Relaxed crystal structures

CaMnIrO6 (P312), relaxed in r2SCAN+U:
{"group": "P312", "cell": {"a": 5.045, "c": 5}, "sites": [["Ca", "1a", 0, 0, 0], ["Mn", "1d", "1/3", "2/3", 0.5], ["Ir", "1f", "2/3", "1/3", 0.5], ["O", "6l", 0.3677, -0.0047, 0.291]]}

BaMnIrO6 (P312), relaxed in r2SCAN+U:
{"group": "P312", "cell": {"a": 5.111, "c": 5.753}, "sites": [["Ba", "1a", 0, 0, 0], ["Mn", "1d", "1/3", "2/3", 0.5], ["Ir", "1f", "2/3", "1/3", 0.5], ["O", "6l", 0.3796, -0.0044, 0.3162]]}

BaMnIrO6 (P-31c), relaxed in r2SCAN+U:
{"group": "P-31c", "cell": {"a": 5.111, "c": 11.505}, "sites": [["Ba", "2b", 0, 0, 0], ["Mn", "2c", "1/3", "2/3", 0.25], ["Ir", "2d", "2/3", "1/3", 0.25], ["O", "12i", 0.3796, -0.0044, 0.1581]]}

SrMnRhO6 (P312), relaxed in r2SCAN+U:
{"group": "P312", "cell": {"a": 5.058, "c": 5.359}, "sites": [["Sr", "1a", 0, 0, 0], ["Mn", "1d", "1/3", "2/3", 0.5], ["Rh", "1f", "2/3", "1/3", 0.5], ["O", "6l", 0.3763, -0.0053, 0.3033]]}
